Relaxed structures: P-3m1 SrZn2As2(10-11) on Pmc21 ScAlN2(110) [wurtzite (10-10)]

2 cells of SrZn2As2(10-11) on 2 of ScAlN2(110), with [1-210] along [1-11]; the film is strained by +2.2% and −3.9% in the plane and +0.7% along its normal. The learned potential PET-MAD placed the film on the substrate, for up to three pairs of terminations. DFT then relaxed up to 6 Å on each side of the interface, with the rest of the substrate held and the rest of the film rigid, and the same atoms of each slab alone.

The interface (28 Al, 28 As, 56 N, 28 Sc, 14 Sr and 28 Zn atoms), relaxed in r2SCAN+rVV10:
182
Lattice="4.9339 6.7844 0 -4.9339 6.7844 0 0 0 56" pbc="T T F"
Sc -2.418 4.677 7.384
Sc 2.516 4.677 7.384
N -0.53 1.122 7.501
N -0.437 4.73 7.543
N -0.53 7.907 7.501
N -0.437 11.514 7.543
Al -2.266 8.007 7.866
Al 2.668 8.007 7.866
N -2.999 6.409 8.317
N 1.935 6.409 8.317
Sc -0.011 2.88 8.374
Al 0.035 6.357 8.35
Sc -0.011 9.665 8.374
Al 0.035 13.141 8.35
N -2.77 9.681 8.479
N 2.164 9.681 8.479
Sc -2.479 6.293 10.344
Sc 2.455 6.293 10.344
N -0.327 6.376 10.313
N 4.607 6.376 10.313
N -0.497 2.753 10.402
N -0.498 9.538 10.402
Al -2.368 9.657 10.396
Al 2.566 9.657 10.396
N -2.964 8.082 11.206
N 1.969 8.082 11.206
Al 0.078 1.21 11.276
Sc -0.01 4.517 11.319
Al 0.078 7.995 11.276
Sc -0.01 11.301 11.319
N -2.776 4.477 11.364
N 2.157 4.477 11.364
N -0.308 1.225 13.181
Al -2.375 4.495 13.249
Al 2.559 4.495 13.249
Sc -2.47 7.968 13.204
N -0.308 8.01 13.181
Sc 2.464 7.968 13.204
N -0.497 4.391 13.308
N -0.497 11.176 13.308
N 1.97 2.951 14.117
N 1.97 9.735 14.117
Al 0.092 2.847 14.175
N -2.775 6.117 14.244
N 2.159 6.117 14.244
Sc -0.003 6.158 14.22
Al 0.092 9.631 14.175
Sc -0.003 12.943 14.22
N -0.308 2.852 16.077
Al -2.375 6.121 16.146
Al 2.559 6.121 16.146
Sc -2.47 9.594 16.101
N -0.308 9.636 16.077
Sc 2.464 9.594 16.101
N -0.497 6.018 16.204
N -0.497 12.802 16.204
N -2.964 4.577 17.013
N 1.97 4.577 17.013
Sc -0.003 1 17.117
Al 0.092 4.473 17.071
N -2.775 7.743 17.14
N 2.159 7.743 17.14
Sc -0.003 7.785 17.117
Al 0.092 11.258 17.071
Sc -2.47 4.436 18.997
Sc 2.464 4.436 18.997
N -0.308 4.478 18.973
Al -2.375 7.748 19.042
Al 2.559 7.748 19.042
N -0.308 11.262 18.973
N -0.497 0.86 19.1
N -0.497 7.644 19.1
N -2.964 6.203 19.909
N 1.97 6.203 19.909
Sc -0.003 2.627 20.013
Al 0.092 6.1 19.968
N -2.775 9.37 20.036
Sc -0.003 9.411 20.013
N 2.159 9.37 20.036
Al 0.092 12.884 19.968
N -0.325 6.136 21.847
Sc -2.481 6.114 21.907
Sc 2.463 6.103 21.901
Al -2.382 9.373 21.928
Al 2.558 9.377 21.93
N -0.306 12.935 21.874
N -0.494 2.508 22.004
N -0.492 9.279 21.998
N -2.784 4.228 22.849
N 2.129 4.218 22.816
N 1.971 7.856 22.84
Sc 0.007 11.083 22.827
Al 0.101 0.978 22.888
Sc -0.017 4.316 22.866
Al 0.09 7.715 22.853
N -2.959 7.864 22.87
Al 2.5 4.223 24.696
Al -2.39 4.274 24.743
N -0.31 1.006 24.848
N -0.334 7.684 24.768
Sc 2.489 7.724 24.849
N -0.554 10.921 24.794
N -0.515 4.28 24.854
Sc -2.533 7.762 24.909
Al 0.144 9.357 25.349
Al 0.127 2.718 25.572
N -2.992 5.837 25.558
N 2.179 5.818 25.585
N 1.907 9.55 25.639
N 1.933 2.802 25.742
Sc -0.104 12.61 25.825
Sc 0.171 5.963 25.966
Zn -2.51 5.707 27.436
Zn 1.946 9.575 27.644
Sr 2.241 4.072 28.004
As -0.819 3.943 28.131
As 1.477 7.237 28.322
As 0.252 11.443 28.534
Sr -0.499 0.961 28.782
As -2.38 7.837 28.783
Zn -0.185 8.446 29.596
Zn -2.784 5.685 29.877
Zn -0.616 3.744 30.708
Zn 1.823 7.009 30.803
As 1.508 4.652 31.579
As 3.951 8.081 31.643
Sr -0.44 11.693 31.793
Sr -2.879 8.404 31.853
As -2.301 5.177 32.13
As 0.14 8.628 32.078
Zn -0.145 6.199 32.836
Zn 2.322 9.591 32.836
Zn -0.626 1.028 34.117
Zn 1.841 4.42 34.117
As -3.397 8.764 34.885
As -0.93 12.157 34.885
Sr -2.85 5.648 35.113
Sr -0.383 9.04 35.113
As 0.165 5.92 35.343
As 2.632 9.312 35.343
Zn -0.136 3.478 36.112
Zn 2.331 6.87 36.112
Zn -3.084 8.484 37.393
Zn -0.617 11.876 37.393
As -3.389 6.043 38.161
As -0.922 9.436 38.161
Sr -0.374 6.319 38.389
Sr 2.093 9.711 38.389
As 0.174 3.199 38.619
As 2.64 6.591 38.619
Zn -0.127 0.757 39.388
Zn 2.34 4.149 39.388
Zn -3.076 5.763 40.669
Zn -0.609 9.155 40.669
As -0.913 6.715 41.437
As 1.554 10.107 41.437
Sr -0.366 3.598 41.665
Sr 2.101 6.991 41.665
As 0.182 0.478 41.895
As 2.649 3.871 41.895
Zn -2.586 8.213 42.664
Zn -0.119 11.605 42.664
Zn -0.6 6.434 43.945
Zn 1.867 9.826 43.945
As -0.89 4.017 44.667
As 1.577 7.41 44.667
Sr -0.323 0.911 44.919
Sr 2.144 4.304 44.919
As -2.238 7.989 45.19
As 0.229 11.381 45.19
Zn -2.526 5.558 45.942
Zn -0.059 8.95 45.942
Zn -0.425 3.699 47.09
Zn 2.042 7.091 47.09
As -0.795 1.294 48.007
As 1.672 4.686 48.007
Sr -2.754 8.388 48.262
Sr -0.287 11.78 48.262
As -2.228 5.299 48.469
As 0.239 8.691 48.469
Zn -0.028 6.252 48.621
Zn 2.439 9.644 48.621

The strained slab of P-3m1 SrZn2As2(10-11) alone (28 As, 14 Sr and 28 Zn atoms), relaxed in r2SCAN+rVV10:
70
Lattice="4.9339 6.7844 0 -4.9339 6.7844 0 0 0 33.6" pbc="T T F"
Zn -0.704 6.383 6.6
Zn 1.763 9.775 6.6
As -0.975 3.95 6.713
As 1.492 7.342 6.713
Sr -0.466 0.877 6.953
Sr 2.001 4.269 6.953
As -2.418 7.951 7.165
As 0.049 11.344 7.165
Zn -2.808 5.578 8.085
Zn -0.34 8.969 8.084
Zn -0.676 3.683 9.232
Zn 1.791 7.075 9.232
As 1.489 4.66 10.012
As 3.956 8.052 10.012
Sr -2.894 8.343 10.266
Sr -0.428 11.736 10.267
As -2.322 5.227 10.506
As 0.145 8.619 10.506
Zn -0.153 6.213 11.246
Zn 2.314 9.605 11.246
Zn -0.634 1.042 12.527
Zn 1.833 4.434 12.527
As -3.405 8.779 13.295
As -0.939 12.171 13.295
Sr -2.858 5.662 13.523
Sr -0.391 9.054 13.523
As 0.157 5.934 13.753
As 2.624 9.327 13.753
Zn -0.144 3.492 14.522
Zn 2.323 6.884 14.522
Zn -3.093 8.498 15.803
Zn -0.626 11.89 15.803
As -3.397 6.058 16.571
As -0.93 9.45 16.571
Sr -0.383 6.333 16.799
Sr 2.084 9.726 16.799
As 0.165 3.214 17.029
As 2.632 6.606 17.029
Zn -0.136 0.771 17.798
Zn 2.331 4.163 17.798
Zn -3.084 5.777 19.08
Zn -0.617 9.169 19.08
As -0.921 6.729 19.847
As 1.546 10.121 19.847
Sr -0.374 3.613 20.075
Sr 2.093 7.005 20.075
As 0.174 0.493 20.305
As 2.641 3.885 20.305
Zn -2.594 8.227 21.074
Zn -0.127 11.619 21.074
Zn -0.608 6.448 22.356
Zn 1.858 9.841 22.356
As -0.898 4.032 23.077
As 1.569 7.424 23.077
Sr -0.331 0.926 23.329
Sr 2.136 4.318 23.329
As -2.246 8.003 23.6
As 0.22 11.395 23.6
Zn -2.534 5.572 24.352
Zn -0.067 8.964 24.352
Zn -0.434 3.713 25.5
Zn 2.033 7.105 25.5
As -0.803 1.309 26.417
As 1.664 4.701 26.417
Sr -2.762 8.402 26.672
Sr -0.295 11.794 26.672
As -2.236 5.313 26.879
As 0.231 8.705 26.879
Zn -0.036 6.266 27.031
Zn 2.431 9.658 27.031
